Relaxed structures: Cd4MnSe4Te

In Cd4MnSe4Te, one Te atom in 4 was replaced by P, As or I. All runs used one cell of 40 atoms, in which the atoms and the lattice relaxed.

Cd4MnSe4Te (I-4), spin-polarized, relaxed in r2SCAN:
{"group": "I-4", "cell": {"a": 9.743, "c": 6.156}, "sites": [["Cd", "8g", 0.1055, 0.7097, 0.4841], ["Mn", "2a", 0, 0, 0], ["Se", "8g", 0.0961, 0.1902, 0.2408], ["Te", "2d", 0, 0.5, 0.75]]}

P substituting for Te in Cd4MnSe4Te (I-4), 1 in 4, spin-polarized, relaxed in r2SCAN:
{"group": "I-4", "cell": {"a": 13.716, "c": 12.204}, "sites": [["Cd", "8g", 0.0477, 0.859, 0.8822], ["Cd", "8g", 0.0508, 0.3412, 0.1162], ["Cd", "8g", 0.0519, 0.8417, 0.3656], ["Cd", "8g", 0.0539, 0.3406, 0.6191], ["Mn", "8g", 0.2492, 0.2494, 0.3731], ["P", "2a", 0, 0, 0], ["Se", "8g", 0.1054, 0.201, 0.7589], ["Se", "8g", 0.1065, 0.7028, 0.5056], ["Se", "8g", 0.1078, 0.2002, 0.2516], ["Se", "8g", 0.1085, 0.7052, 0.0038], ["Te", "2b", 0, 0, 0.5], ["Te", "2c", 0, 0.5, 0.25], ["Te", "2d", 0, 0.5, 0.75]]}

P substituting for Te in Cd4MnSe4Te (I-4), 1 in 4, spin-polarized, relaxed in PBEsol:
{"group": "I-4", "cell": {"a": 13.56, "c": 12.06}, "sites": [["Cd", "8g", 0.0481, 0.8588, 0.8819], ["Cd", "8g", 0.0511, 0.3409, 0.1163], ["Cd", "8g", 0.0522, 0.8414, 0.3654], ["Cd", "8g", 0.0542, 0.3403, 0.6189], ["Mn", "8g", 0.2491, 0.2496, 0.3732], ["P", "2a", 0, 0, 0], ["Se", "8g", 0.1065, 0.2016, 0.7603], ["Se", "8g", 0.1078, 0.7033, 0.5071], ["Se", "8g", 0.1092, 0.2005, 0.2532], ["Se", "8g", 0.1097, 0.7057, 0.0051], ["Te", "2b", 0, 0, 0.5], ["Te", "2c", 0, 0.5, 0.25], ["Te", "2d", 0, 0.5, 0.75]]}

As substituting for Te in Cd4MnSe4Te (I-4), 1 in 4, spin-polarized, relaxed in r2SCAN:
{"group": "I-4", "cell": {"a": 13.733, "c": 12.239}, "sites": [["As", "2a", 0, 0, 0], ["Cd", "8g", 0.0488, 0.8547, 0.8777], ["Cd", "8g", 0.051, 0.3415, 0.1165], ["Cd", "8g", 0.052, 0.8418, 0.3662], ["Cd", "8g", 0.0531, 0.3411, 0.6185], ["Mn", "8g", 0.2494, 0.2499, 0.3736], ["Se", "8g", 0.1062, 0.2017, 0.7574], ["Se", "8g", 0.1069, 0.7028, 0.5054], ["Se", "8g", 0.1076, 0.2012, 0.2528], ["Se", "8g", 0.1082, 0.7045, 0.004], ["Te", "2b", 0, 0, 0.5], ["Te", "2c", 0, 0.5, 0.25], ["Te", "2d", 0, 0.5, 0.75]]}

As substituting for Te in Cd4MnSe4Te (I-4), 1 in 4, spin-polarized, relaxed in PBEsol:
{"group": "I-4", "cell": {"a": 13.585, "c": 12.081}, "sites": [["As", "2a", 0, 0, 0], ["Cd", "8g", 0.0494, 0.8545, 0.8779], ["Cd", "8g", 0.0514, 0.3411, 0.1166], ["Cd", "8g", 0.0524, 0.8415, 0.3659], ["Cd", "8g", 0.0532, 0.3408, 0.6182], ["Mn", "8g", 0.2494, 0.2502, 0.3736], ["Se", "8g", 0.1072, 0.2024, 0.7589], ["Se", "8g", 0.1085, 0.7034, 0.5068], ["Se", "8g", 0.1091, 0.2016, 0.2546], ["Se", "8g", 0.1094, 0.7046, 0.0054], ["Te", "2b", 0, 0, 0.5], ["Te", "2c", 0, 0.5, 0.25], ["Te", "2d", 0, 0.5, 0.75]]}

I substituting for Te in Cd4MnSe4Te (I-4), 1 in 4, spin-polarized, relaxed in r2SCAN:
{"group": "I-4", "cell": {"a": 13.832, "c": 12.36}, "sites": [["Cd", "8g", 0.0521, 0.8421, 0.3688], ["Cd", "8g", 0.0529, 0.3426, 0.6169], ["Cd", "8g", 0.0538, 0.3437, 0.1166], ["Cd", "8g", 0.0551, 0.8293, 0.8565], ["I", "2a", 0, 0, 0], ["Mn", "8g", 0.2489, 0.2495, 0.3754], ["Se", "8g", 0.106, 0.2038, 0.255], ["Se", "8g", 0.1064, 0.7031, 0.0065], ["Se", "8g", 0.1067, 0.7033, 0.5062], ["Se", "8g", 0.1093, 0.2027, 0.7544], ["Te", "2b", 0, 0, 0.5], ["Te", "2c", 0, 0.5, 0.25], ["Te", "2d", 0, 0.5, 0.75]]}

I substituting for Te in Cd4MnSe4Te (I-4), 1 in 4, spin-polarized, relaxed in PBEsol:
{"group": "I-4", "cell": {"a": 13.646, "c": 12.208}, "sites": [["Cd", "8g", 0.0522, 0.8421, 0.368], ["Cd", "8g", 0.0535, 0.3425, 0.6165], ["Cd", "8g", 0.0536, 0.3437, 0.1154], ["Cd", "8g", 0.0554, 0.8301, 0.8563], ["I", "2a", 0, 0, 0], ["Mn", "8g", 0.2489, 0.7508, 0.6246], ["Se", "8g", 0.107, 0.2052, 0.2559], ["Se", "8g", 0.1072, 0.7041, 0.5071], ["Se", "8g", 0.1079, 0.7043, 0.0074], ["Se", "8g", 0.1102, 0.2035, 0.7557], ["Te", "2b", 0, 0, 0.5], ["Te", "2c", 0, 0.5, 0.25], ["Te", "2d", 0, 0.5, 0.75]]}
